Relaxed structures from a DFT study of interstitial Li at the triple Shockley stacking fault (5,3) on (0001) in SiC (P63mc); 4H polytype

They can include metastable forms, forms that only their symmetry keeps from distorting, and reference structures, such as a clean host or a free molecule. Many lattices were held, and may come from another functional. Learned potentials proposed many of the starting structures, and made any amorphous part.

A periodic cell with the fault and a point defect at one site (144 C, 1 Li and 144 Si atoms, charge +1), relaxed in r2SCAN:
289
Lattice="9.2277 -5.3276 0 0 10.6552 0 -1.538 -0.8879 30.1988" pbc="T T T"
C 4.614 -2.664 1.897
C 7.69 -2.664 1.895
C 0 0 1.897
C 3.071 -0.017 1.887
C 6.157 -0.017 1.887
C 1.52 2.668 1.887
C 4.613 2.664 1.892
C 7.707 2.668 1.887
C 0 5.327 1.897
C 3.064 5.34 1.887
C 6.164 5.34 1.887
C 1.538 7.991 1.895
Si 6.155 -3.542 2.521
Si 1.531 -0.896 2.521
Si 4.614 -0.893 2.52
Si 7.697 -0.896 2.521
Si 3.016 1.741 2.469
Si 6.21 1.742 2.47
Si -0.011 1.774 2.521
Si 1.534 4.442 2.52
Si 7.693 4.442 2.52
Si 4.614 4.507 2.47
Si 0.01 7.101 2.521
Si 3.072 7.113 2.521
Li 4.609 2.661 3.784
C 6.154 -3.557 4.409
C 1.543 -0.888 4.409
C 4.613 -0.909 4.41
C 7.683 -0.888 4.409
C 0.002 1.78 4.409
C 3.069 1.772 4.412
C 6.155 1.773 4.412
C 1.52 4.449 4.41
C 4.613 4.444 4.412
C 7.707 4.449 4.41
C -0.004 7.107 4.409
C 3.073 7.098 4.409
Si 7.696 -4.432 5.051
Si 3.072 -1.786 5.051
Si 6.155 -1.786 5.051
Si 4.613 0.818 5.097
Si 1.529 0.883 5.051
Si 7.697 0.883 5.051
Si -0.011 3.553 5.051
Si 3.015 3.585 5.098
Si 6.21 3.585 5.097
Si 1.531 6.223 5.051
Si 4.613 6.224 5.05
Si 0.01 8.88 5.051
C 7.691 -4.44 6.939
C 3.075 -1.779 6.939
C 6.15 -1.779 6.939
C 1.538 0.888 6.937
C 7.688 0.888 6.937
C -0.003 3.552 6.939
C 1.535 6.215 6.939
C 4.613 6.213 6.937
C 0 8.88 6.939
C 4.613 0.88 6.958
C 3.069 3.554 6.959
C 6.157 3.554 6.958
Si 6.152 -3.554 7.572
Si 1.539 -0.89 7.572
Si 4.613 -0.901 7.583
Si 7.687 -0.89 7.572
Si -0.001 1.777 7.572
Si 3.069 1.772 7.58
Si 6.156 1.772 7.58
Si 1.526 4.445 7.583
Si 4.613 4.445 7.58
Si 7.699 4.445 7.583
Si -0.001 7.104 7.572
Si 3.073 7.102 7.572
C 6.151 -3.554 9.452
C 1.538 -0.889 9.452
C 4.613 -0.892 9.458
C 7.688 -0.889 9.452
C 0 1.775 9.452
C 3.074 1.775 9.456
C 6.151 1.775 9.455
C 1.534 4.44 9.458
C 4.613 4.439 9.455
C 7.691 4.44 9.458
C -0.002 7.103 9.452
C 3.075 7.102 9.452
Si 4.613 -2.667 10.088
Si 7.689 -2.665 10.085
Si 0.002 0.001 10.088
Si 3.075 -0.002 10.088
Si 6.151 -0.002 10.088
Si 1.536 2.663 10.088
Si 4.613 2.663 10.088
Si 7.69 2.663 10.088
Si -0.003 5.328 10.088
Si 3.074 5.328 10.088
Si 6.152 5.328 10.088
Si 1.537 7.991 10.085
C 4.614 -2.665 11.968
C 7.69 -2.664 11.966
C 0.001 0 11.968
C 3.076 -0.001 11.967
C 6.152 -0.001 11.967
C 1.538 2.664 11.968
C 4.614 2.663 11.967
C 7.69 2.664 11.967
C -0.001 5.328 11.968
C 3.076 5.327 11.968
C 6.152 5.327 11.968
C 1.538 7.991 11.966
Si 7.69 -4.44 12.597
Si 3.076 -1.777 12.598
Si 6.152 -1.777 12.598
Si 1.538 0.888 12.599
Si 4.614 0.887 12.598
Si 7.69 0.888 12.598
Si 0 3.552 12.598
Si 3.076 3.551 12.598
Si 6.152 3.551 12.598
Si 1.538 6.215 12.597
Si 4.614 6.215 12.599
Si 0.001 8.879 12.598
C 7.69 -4.44 14.48
C 3.076 -1.776 14.48
C 6.152 -1.776 14.48
C 1.539 0.888 14.48
C 4.614 0.888 14.48
C 7.69 0.888 14.48
C 0 3.552 14.48
C 3.076 3.552 14.48
C 6.152 3.552 14.48
C 1.538 6.216 14.48
C 4.614 6.215 14.48
C 0.001 8.879 14.48
Si 6.153 -3.552 15.108
Si 1.539 -0.888 15.108
Si 4.615 -0.888 15.108
Si 7.69 -0.888 15.108
Si 0.001 1.776 15.108
Si 3.077 1.776 15.108
Si 6.152 1.776 15.108
Si 1.538 4.44 15.108
Si 4.615 4.439 15.108
Si 7.691 4.44 15.108
Si 0.001 7.104 15.108
Si 3.077 7.103 15.108
C 6.153 -3.552 16.992
C 1.539 -0.888 16.992
C 4.615 -0.888 16.991
C 7.691 -0.888 16.992
C 0.001 1.776 16.992
C 3.077 1.776 16.992
C 6.153 1.776 16.992
C 1.539 4.44 16.992
C 4.615 4.44 16.992
C 7.691 4.44 16.991
C 0.001 7.104 16.992
C 3.077 7.104 16.992
Si 4.615 -2.664 17.622
Si 7.691 -2.663 17.623
Si 0.001 0 17.623
Si 3.077 0 17.623
Si 6.153 0 17.623
Si 1.539 2.664 17.623
Si 4.615 2.664 17.623
Si 7.691 2.664 17.623
Si 0.001 5.328 17.623
Si 3.077 5.328 17.623
Si 6.153 5.328 17.623
Si 1.539 7.992 17.623
C 4.615 -2.663 19.514
C 7.691 -2.663 19.514
C 0.001 0 19.514
C 3.077 0.001 19.514
C 6.153 0 19.514
C 1.539 2.664 19.514
C 4.615 2.664 19.514
C 7.691 2.664 19.514
C 0.001 5.328 19.514
C 3.077 5.328 19.514
C 6.153 5.328 19.514
C 1.539 7.992 19.514
Si 6.153 -3.551 20.137
Si 1.539 -0.888 20.137
Si 4.615 -0.888 20.137
Si 7.691 -0.888 20.137
Si 0.001 1.776 20.137
Si 3.077 1.776 20.137
Si 6.153 1.776 20.137
Si 1.539 4.44 20.137
Si 4.615 4.44 20.137
Si 7.691 4.44 20.137
Si 0.001 7.104 20.137
Si 3.077 7.104 20.137
C 6.153 -3.552 22.025
C 1.539 -0.888 22.025
C 4.615 -0.888 22.025
C 7.691 -0.888 22.025
C 0.001 1.776 22.025
C 3.077 1.776 22.025
C 6.153 1.776 22.025
C 1.539 4.44 22.025
C 4.615 4.44 22.025
C 7.691 4.44 22.025
C 0.001 7.104 22.025
C 3.077 7.104 22.025
Si 7.691 -4.44 22.647
Si 3.077 -1.775 22.647
Si 6.153 -1.776 22.647
Si 1.539 0.888 22.647
Si 4.615 0.888 22.647
Si 7.691 0.888 22.647
Si 0.001 3.552 22.647
Si 3.077 3.552 22.647
Si 6.153 3.552 22.647
Si 1.539 6.216 22.647
Si 4.615 6.216 22.647
Si 0.001 8.88 22.647
C 7.69 -4.44 24.537
C 3.076 -1.776 24.537
C 6.152 -1.776 24.537
C 1.538 0.888 24.538
C 4.614 0.888 24.538
C 7.69 0.888 24.537
C 0.001 3.552 24.537
C 3.076 3.552 24.538
C 6.152 3.552 24.537
C 1.539 6.216 24.537
C 4.614 6.216 24.537
C 0 8.88 24.537
Si 4.614 -2.664 25.162
Si 7.69 -2.664 25.161
Si 0 0 25.162
Si 3.076 0 25.163
Si 6.152 0 25.162
Si 1.538 2.664 25.162
Si 4.614 2.664 25.162
Si 7.69 2.664 25.162
Si 0.001 5.328 25.162
Si 3.076 5.328 25.162
Si 6.152 5.328 25.162
Si 1.538 7.992 25.162
C 4.615 -2.663 27.058
C 7.69 -2.664 27.058
C 0 0 27.06
C 3.076 0 27.061
C 6.152 0 27.06
C 1.538 2.664 27.061
C 4.614 2.664 27.061
C 7.69 2.663 27.058
C 0.001 5.328 27.058
C 3.076 5.328 27.06
C 6.152 5.328 27.058
C 1.538 7.992 27.058
Si 7.689 -4.44 27.675
Si 3.076 -1.777 27.674
Si 6.153 -1.776 27.675
Si 1.538 0.888 27.676
Si 4.615 0.888 27.676
Si 7.691 0.888 27.675
Si -0.001 3.552 27.674
Si 3.076 3.552 27.676
Si 6.153 3.552 27.674
Si 1.538 6.217 27.675
Si 4.614 6.217 27.675
Si -0.001 8.879 27.675
C 7.688 -4.441 29.568
C 3.076 -1.778 29.567
C 6.154 -1.777 29.568
C 1.537 0.887 29.573
C 4.615 0.887 29.573
C 7.692 0.887 29.568
C -0.002 3.553 29.567
C 3.076 3.553 29.573
C 6.154 3.553 29.567
C 1.538 6.218 29.568
C 4.614 6.218 29.568
C -0.002 8.878 29.568
Si 6.152 -3.552 30.195
Si -1.537 -0.887 30.195
Si 1.537 -0.895 30.186
Si 4.616 -0.895 30.186
Si 7.689 -0.887 30.195
Si -0.007 1.778 30.186
Si 3.076 1.776 30.186
Si 6.159 1.778 30.186
Si 1.533 4.445 30.186
Si 4.619 4.445 30.186
Si 0 7.103 30.195
Si 3.076 7.102 30.195

A periodic cell with the fault and a point defect at one site (144 C, 1 Li and 144 Si atoms, charge +1), relaxed in r2SCAN:
289
Lattice="9.2277 -5.3276 0 0 10.6552 0 -1.538 -0.8879 30.1988" pbc="T T T"
Si 4.615 -2.665 0.009
Si 7.691 -2.665 0.009
Si 0.001 -0.001 0.009
Si 3.078 -0.001 0.009
Si 6.153 -0.001 0.009
Si 1.539 2.663 0.009
Si 4.616 2.663 0.009
Si 7.691 2.663 0.009
Si 0.002 5.326 0.009
Si 3.077 5.327 0.009
Si 6.153 5.326 0.009
Si 1.54 7.99 0.009
C 4.616 -2.665 1.901
C 7.692 -2.665 1.901
C 0.002 -0.001 1.901
C 3.078 -0.001 1.901
C 6.154 -0.001 1.901
C 1.54 2.663 1.901
C 4.616 2.663 1.901
C 7.692 2.663 1.901
C 0.002 5.327 1.901
C 3.078 5.327 1.901
C 6.154 5.327 1.901
C 1.54 7.99 1.901
Si 6.154 -3.553 2.523
Si 1.54 -0.889 2.523
Si 4.616 -0.889 2.523
Si 7.692 -0.889 2.523
Si 0.002 1.775 2.523
Si 3.078 1.775 2.523
Si 6.154 1.775 2.523
Si 1.54 4.439 2.523
Si 4.616 4.439 2.523
Si 7.691 4.438 2.522
Si 0.002 7.102 2.523
Si 3.078 7.102 2.523
C 6.153 -3.553 4.41
C 1.54 -0.889 4.41
C 4.615 -0.889 4.41
C 7.691 -0.889 4.41
C 0.001 1.775 4.41
C 3.077 1.775 4.41
C 6.153 1.775 4.411
C 1.539 4.439 4.41
C 4.615 4.438 4.411
C 7.691 4.438 4.41
C 0.001 7.102 4.41
C 3.077 7.102 4.41
Si 7.691 -4.441 5.037
Si 3.077 -1.777 5.038
Si 6.153 -1.777 5.037
Si 1.539 0.887 5.037
Si 4.615 0.887 5.038
Si 7.691 0.887 5.037
Si 0.001 3.551 5.037
Si 3.077 3.551 5.037
Si 6.153 3.55 5.038
Si 1.539 6.215 5.037
Si 4.615 6.214 5.037
Si 0.001 8.878 5.037
C 7.69 -4.441 6.932
C 3.076 -1.777 6.933
C 6.152 -1.777 6.933
C 1.537 0.886 6.932
C 4.614 0.887 6.934
C 7.69 0.887 6.933
C 0 3.551 6.933
C 3.076 3.55 6.933
C 6.152 3.55 6.933
C 1.538 6.214 6.933
C 4.614 6.214 6.933
C 0 8.879 6.932
Si 6.153 -3.554 7.55
Si 3.075 1.774 7.55
Si 0 7.103 7.549
Si 1.538 -0.889 7.55
Si 4.614 -0.889 7.552
Si 7.69 -0.889 7.551
Si 0 1.775 7.55
Si 6.152 1.774 7.551
Si 1.538 4.439 7.551
Si 4.614 4.438 7.552
Si 7.69 4.438 7.55
Si 3.076 7.102 7.551
C 6.154 -3.554 9.442
C 1.537 -0.889 9.443
C 4.614 -0.889 9.445
C 7.69 -0.888 9.444
C 0 1.774 9.443
C 3.073 1.773 9.442
C 6.151 1.775 9.445
C 1.537 4.439 9.445
C 4.613 4.438 9.445
C 7.69 4.439 9.443
C 0 7.105 9.441
C 3.076 7.102 9.444
Si 4.618 -2.667 10.059
Si 7.69 -2.665 10.061
Si 0 -0.001 10.061
Si 3.075 -0.002 10.061
Si 6.152 -0.001 10.064
Si 1.537 2.662 10.061
Si 4.609 2.66 10.059
Si 7.689 2.663 10.061
Si 0 5.331 10.058
Si 3.075 5.327 10.064
Si 6.152 5.326 10.061
Si 1.538 7.991 10.061
C 4.624 -2.67 11.951
C 7.693 -2.664 11.959
C 0 0 11.956
C 3.075 -0.003 11.959
C 6.152 -0.001 11.959
C 1.535 2.664 11.959
C 4.604 2.657 11.951
C 7.688 2.666 11.958
C 0 5.339 11.951
C 3.076 5.327 11.959
C 6.153 5.324 11.958
C 1.54 7.994 11.958
Si 7.692 -4.442 12.575
Si 3.091 -1.785 12.554
Si 6.156 -1.776 12.578
Si 1.535 0.886 12.576
Si 4.612 0.884 12.578
Si 7.688 0.891 12.578
Si 6.137 3.543 12.554
Si 0 3.568 12.554
Si 3.072 3.551 12.578
Si 1.54 6.219 12.578
Si 4.616 6.211 12.578
Si 0 8.882 12.575
C 3.137 -1.811 14.448
C 6.091 3.516 14.448
C 0.001 3.622 14.448
C 7.702 -4.447 14.482
C 6.166 -1.779 14.472
C 1.526 0.881 14.482
C 4.605 0.877 14.472
C 7.686 0.901 14.472
C 3.062 3.549 14.472
C 1.543 6.229 14.472
C 4.624 6.204 14.472
C 0 8.894 14.482
Si 0 1.917 15.05
Si 7.567 4.369 15.05
Si 6.155 -3.553 15.107
Si 1.66 -0.958 15.05
Si 4.641 -0.892 15.104
Si 7.68 -0.863 15.104
Si 3.074 1.774 15.107
Si 6.136 1.754 15.104
Si 4.587 4.436 15.104
Si 1.549 4.465 15.104
Si 0 7.106 15.107
Si 3.093 7.082 15.104
Li -0.001 0 15.741
C 6.153 -3.552 16.991
C 1.528 -0.882 16.981
C 4.614 -0.89 16.988
C 7.692 -0.887 16.988
C 0 1.764 16.981
C 3.076 1.776 16.991
C 6.151 1.776 16.988
C 1.537 4.44 16.988
C 4.615 4.438 16.988
C 7.7 4.445 16.981
C 0.001 7.104 16.991
C 3.078 7.104 16.988
Si 4.615 -2.664 17.628
Si 7.687 -2.662 17.627
Si 3.079 0.002 17.627
Si 6.152 0 17.629
Si 1.542 2.665 17.627
Si 4.614 2.663 17.628
Si 7.69 2.66 17.627
Si 0.001 5.329 17.628
Si 3.077 5.327 17.629
Si 6.15 5.329 17.627
Si 1.538 7.988 17.627
Si 0 0 17.779
C 4.615 -2.665 19.515
C 7.692 -2.665 19.516
C 3.074 -0.002 19.516
C 6.152 -0.001 19.516
C 1.536 2.662 19.516
C 4.613 2.663 19.516
C 7.69 2.665 19.517
C 0 5.328 19.515
C 3.076 5.327 19.515
C 6.154 5.326 19.517
C 1.539 7.993 19.517
C 0 -0.001 19.591
Si 6.152 -3.552 20.149
Si 4.616 -0.89 20.148
Si 7.691 -0.887 20.149
Si 3.077 1.775 20.149
Si 6.15 1.775 20.149
Si 1.538 4.441 20.148
Si 4.613 4.438 20.149
Si 0 7.102 20.149
Si 3.078 7.102 20.148
Si 1.556 -0.899 20.173
Si 0 1.795 20.173
Si 7.673 4.429 20.174
C 6.152 -3.553 22.03
C 1.542 -0.891 22.043
C 4.614 -0.889 22.029
C 7.69 -0.889 22.029
C 0 1.779 22.043
C 3.076 1.775 22.03
C 6.151 1.775 22.029
C 1.538 4.439 22.029
C 4.614 4.438 22.03
C 7.686 4.437 22.043
C 0 7.103 22.03
C 3.076 7.102 22.029
Si 7.688 -4.439 22.668
Si 3.08 -1.779 22.668
Si 6.153 -1.777 22.662
Si 1.541 0.888 22.668
Si 4.614 0.886 22.662
Si 7.689 0.887 22.662
Si 6.148 3.548 22.668
Si 0 3.556 22.668
Si 3.076 3.551 22.662
Si 1.539 6.215 22.662
Si 4.614 6.214 22.662
Si 0 8.876 22.668
C 7.69 -4.441 24.546
C 3.078 -1.778 24.546
C 6.152 -1.777 24.543
C 1.539 0.887 24.546
C 4.614 0.886 24.543
C 7.69 0.887 24.543
C 6.15 3.549 24.547
C 0 3.553 24.546
C 3.076 3.55 24.543
C 1.539 6.215 24.543
C 4.614 6.214 24.543
C 0 8.878 24.546
Si 4.616 -2.666 25.179
Si 7.69 -2.664 25.18
Si 0.001 -0.001 25.181
Si 3.077 -0.001 25.18
Si 6.152 -0.001 25.178
Si 1.539 2.664 25.18
Si 4.613 2.662 25.18
Si 7.69 2.662 25.18
Si 0 5.328 25.179
Si 3.076 5.326 25.178
Si 6.151 5.326 25.18
Si 1.539 7.99 25.18
C 4.615 -2.665 27.067
C 7.691 -2.665 27.067
C 0.001 -0.001 27.068
C 3.077 -0.001 27.067
C 6.153 -0.001 27.066
C 1.539 2.663 27.067
C 4.614 2.663 27.067
C 7.691 2.663 27.067
C 0.001 5.327 27.067
C 3.077 5.327 27.066
C 6.153 5.326 27.067
C 1.539 7.99 27.067
Si 7.691 -4.441 27.693
Si 3.077 -1.777 27.693
Si 6.153 -1.777 27.693
Si 1.539 0.887 27.694
Si 4.615 0.887 27.693
Si 7.691 0.887 27.694
Si 0.001 3.551 27.693
Si 3.077 3.551 27.693
Si 6.153 3.551 27.694
Si 1.539 6.215 27.693
Si 4.615 6.214 27.694
Si 0.001 8.878 27.694
C 7.691 -4.441 29.577
C 3.078 -1.777 29.577
C 6.153 -1.777 29.577
C 1.54 0.887 29.577
C 4.615 0.887 29.577
C 7.691 0.887 29.577
C 0.002 3.551 29.577
C 3.077 3.551 29.577
C 6.153 3.551 29.577
C 1.539 6.214 29.577
C 4.615 6.214 29.577
C 0.001 8.878 29.577

A periodic cell with the fault and a point defect at one site (144 C, 1 Li and 144 Si atoms, charge +1), relaxed in r2SCAN:
289
Lattice="9.2277 -5.3276 0 0 10.6552 0 -1.538 -0.8879 30.1988" pbc="T T T"
Si 4.614 -2.663 0.014
Si 7.69 -2.664 0.015
Si 0 0 0.014
Si 3.076 -0.003 0.012
Si 6.152 -0.003 0.012
Si 1.536 2.665 0.012
Si 7.693 2.665 0.012
Si 0.002 5.327 0.014
Si 3.074 5.329 0.012
Si 6.155 5.329 0.012
Si 1.539 7.991 0.015
Si 4.615 2.664 0.165
C 4.615 -2.663 1.901
C 7.691 -2.664 1.901
C 0 -0.001 1.901
C 3.077 0.002 1.902
C 6.153 0.002 1.902
C 1.541 2.662 1.902
C 7.689 2.662 1.902
C 0.002 5.327 1.901
C 3.079 5.326 1.902
C 6.151 5.326 1.902
C 1.539 7.991 1.901
C 4.615 2.663 1.978
Si 6.153 -3.55 2.534
Si 1.537 -0.889 2.534
Si 4.615 -0.889 2.534
Si 7.693 -0.889 2.534
Si -0.001 1.774 2.534
Si 1.539 4.44 2.534
Si 7.691 4.439 2.534
Si 0.003 7.102 2.534
Si 3.077 7.105 2.534
Si 3.059 1.765 2.559
Si 6.171 1.765 2.558
Si 4.615 4.46 2.559
C 6.153 -3.552 4.414
C 1.538 -0.889 4.414
C 4.615 -0.888 4.414
C 7.692 -0.889 4.414
C 0.001 1.774 4.414
C 3.073 1.773 4.427
C 6.157 1.773 4.427
C 1.54 4.438 4.414
C 4.615 4.443 4.427
C 7.69 4.438 4.414
C 0.001 7.102 4.414
C 3.077 7.103 4.414
Si 7.69 -4.44 5.051
Si 3.077 -1.777 5.051
Si 6.154 -1.776 5.051
Si 1.535 0.884 5.058
Si 4.615 0.885 5.058
Si 7.695 0.884 5.057
Si 0.001 3.55 5.052
Si 3.075 3.552 5.058
Si 6.155 3.552 5.058
Si 1.54 6.215 5.052
Si 4.615 6.22 5.057
Si 0.001 8.878 5.052
C 7.69 -4.441 6.939
C 3.077 -1.777 6.939
C 6.153 -1.777 6.939
C 1.537 0.886 6.942
C 4.615 0.886 6.942
C 7.692 0.886 6.942
C 0.001 3.55 6.939
C 3.076 3.551 6.942
C 6.153 3.551 6.942
C 1.539 6.214 6.939
C 4.615 6.216 6.942
C 0.001 8.878 6.939
Si 6.153 -3.552 7.569
Si 1.538 -0.89 7.569
Si 4.615 -0.89 7.569
Si 7.691 -0.89 7.569
Si 0 1.775 7.569
Si 3.076 1.774 7.57
Si 6.153 1.774 7.57
Si 1.538 4.439 7.569
Si 4.615 4.439 7.57
Si 7.691 4.439 7.569
Si 0.001 7.102 7.569
Si 3.076 7.103 7.569
C 6.153 -3.553 9.451
C 1.538 -0.889 9.451
C 4.614 -0.889 9.451
C 7.69 -0.889 9.451
C 0 1.775 9.451
C 3.076 1.775 9.451
C 6.152 1.775 9.451
C 1.538 4.439 9.451
C 4.614 4.439 9.451
C 7.69 4.439 9.451
C 0.001 7.102 9.451
C 3.076 7.103 9.451
Si 4.614 -2.665 10.079
Si 7.69 -2.665 10.08
Si 0.001 -0.001 10.079
Si 3.076 -0.001 10.079
Si 6.152 -0.001 10.079
Si 1.538 2.663 10.08
Si 4.614 2.663 10.079
Si 7.69 2.663 10.079
Si 0 5.327 10.08
Si 3.076 5.327 10.079
Si 6.152 5.327 10.079
Si 1.538 7.99 10.08
C 4.615 -2.664 11.964
C 7.69 -2.664 11.964
C 0.001 0 11.964
C 3.077 0 11.964
C 6.153 0 11.964
C 1.539 2.663 11.964
C 4.615 2.663 11.964
C 7.691 2.664 11.964
C 0.001 5.327 11.964
C 3.077 5.327 11.964
C 6.153 5.327 11.964
C 1.539 7.991 11.964
Si 7.691 -4.44 12.59
Si 3.077 -1.776 12.59
Si 6.153 -1.776 12.59
Si 1.539 0.888 12.59
Si 4.615 0.888 12.59
Si 7.69 0.888 12.59
Si 0.001 3.552 12.59
Si 3.077 3.551 12.59
Si 6.153 3.552 12.59
Si 1.539 6.215 12.59
Si 4.615 6.215 12.59
Si 0.001 8.879 12.59
C 7.691 -4.439 14.477
C 3.077 -1.775 14.477
C 6.153 -1.775 14.477
C 1.539 0.889 14.477
C 4.615 0.889 14.477
C 7.69 0.889 14.477
C 0.001 3.553 14.477
C 3.077 3.552 14.477
C 6.153 3.553 14.477
C 1.539 6.216 14.477
C 4.615 6.216 14.477
C 0.001 8.88 14.477
Si 6.153 -3.551 15.1
Si 1.539 -0.887 15.1
Si 4.615 -0.887 15.1
Si 7.691 -0.887 15.1
Si 0.001 1.777 15.1
Si 3.077 1.777 15.1
Si 6.152 1.777 15.1
Si 1.539 4.44 15.1
Si 4.615 4.44 15.1
Si 7.691 4.441 15.1
Si 0.001 7.104 15.1
Si 3.077 7.104 15.1
C 6.153 -3.55 16.988
C 1.539 -0.886 16.989
C 4.614 -0.886 16.989
C 7.691 -0.886 16.988
C 0.001 1.777 16.989
C 3.077 1.777 16.989
C 6.152 1.778 16.989
C 1.539 4.441 16.989
C 4.614 4.441 16.989
C 7.69 4.441 16.988
C 0.001 7.105 16.988
C 3.077 7.105 16.988
Si 4.614 -2.662 17.614
Si 7.691 -2.662 17.614
Si 0 0.002 17.615
Si 3.077 0.002 17.616
Si 6.153 0.002 17.615
Si 1.539 2.665 17.616
Si 4.614 2.665 17.616
Si 7.69 2.665 17.614
Si 0.001 5.329 17.614
Si 3.076 5.329 17.615
Si 6.152 5.329 17.614
Si 1.539 7.993 17.615
C 4.614 -2.662 19.51
C 7.691 -2.662 19.51
C 0 0.002 19.511
C 3.076 0.002 19.512
C 6.152 0.002 19.511
C 1.539 2.665 19.512
C 4.614 2.665 19.512
C 7.69 2.665 19.51
C 0.001 5.329 19.51
C 3.076 5.33 19.511
C 6.152 5.329 19.51
C 1.538 7.994 19.51
Si 6.152 -3.55 20.125
Si 1.538 -0.886 20.129
Si 4.614 -0.886 20.129
Si 7.691 -0.887 20.128
Si 0.001 1.777 20.129
Si 3.076 1.777 20.131
Si 6.152 1.777 20.129
Si 1.538 4.441 20.129
Si 4.614 4.441 20.129
Si 7.689 4.441 20.128
Si 0 7.105 20.125
Si 3.076 7.106 20.128
C 6.152 -3.55 22.016
C 1.538 -0.887 22.023
C 4.615 -0.887 22.023
C 7.692 -0.888 22.02
C 0 1.777 22.023
C 3.076 1.777 22.027
C 6.152 1.777 22.023
C 1.538 4.442 22.023
C 4.614 4.441 22.022
C 7.688 4.44 22.02
C 0 7.105 22.016
C 3.076 7.107 22.02
Si 7.687 -4.439 22.636
Si 3.076 -1.774 22.642
Si 6.154 -1.777 22.636
Si 1.536 0.888 22.642
Si 4.615 0.889 22.642
Si 7.693 0.889 22.636
Si 0.001 3.552 22.642
Si 3.076 3.554 22.642
Si 6.151 3.552 22.642
Si 1.537 6.219 22.636
Si 4.615 6.219 22.635
Si -0.002 8.878 22.636
C 7.683 -4.44 24.528
C 3.075 -1.773 24.538
C 6.155 -1.78 24.528
C 1.533 0.886 24.542
C 4.618 0.886 24.541
C 7.696 0.888 24.528
C 0.002 3.551 24.538
C 3.076 3.557 24.541
C 6.15 3.551 24.538
C 1.535 6.222 24.528
C 4.616 6.222 24.528
C -0.004 8.875 24.528
Si -0.017 -0.009 25.136
Si 6.168 -0.009 25.136
Si 3.075 5.346 25.136
Si 4.615 -2.659 25.159
Si 7.692 -2.667 25.158
Si 3.076 0 25.161
Si 1.537 2.665 25.161
Si 4.614 2.664 25.16
Si 7.687 2.661 25.159
Si 0.004 5.328 25.159
Si 6.147 5.328 25.159
Si 1.535 7.996 25.159
C -0.063 -0.036 27.034
C 6.214 -0.036 27.034
C 3.076 5.399 27.034
C 7.7 -2.675 27.058
C 4.619 -2.649 27.058
C 3.076 0.014 27.07
C 1.55 2.657 27.07
C 4.602 2.657 27.07
C 7.68 2.652 27.058
C 0.015 5.325 27.058
C 6.136 5.326 27.058
C 1.532 8.006 27.058
Si 1.416 0.817 27.631
Si 4.736 0.818 27.632
Si 3.077 3.692 27.632
Si 7.662 -4.443 27.688
Si 3.076 -1.773 27.691
Si 6.169 -1.797 27.688
Si 7.717 0.885 27.688
Si 0.003 3.55 27.691
Si 6.149 3.551 27.691
Si 1.528 6.241 27.688
Si 4.624 6.241 27.688
Si -0.017 8.858 27.688
Li 3.073 1.774 28.33
C 7.69 -4.441 29.571
C 3.076 -1.776 29.574
C 6.154 -1.775 29.571
C 1.549 0.894 29.563
C 4.604 0.894 29.563
C 7.691 0.886 29.571
C 3.077 3.54 29.564
C 0.001 3.551 29.574
C 6.152 3.552 29.574
C 1.54 6.217 29.571
C 4.613 6.217 29.571
C -0.001 8.88 29.571
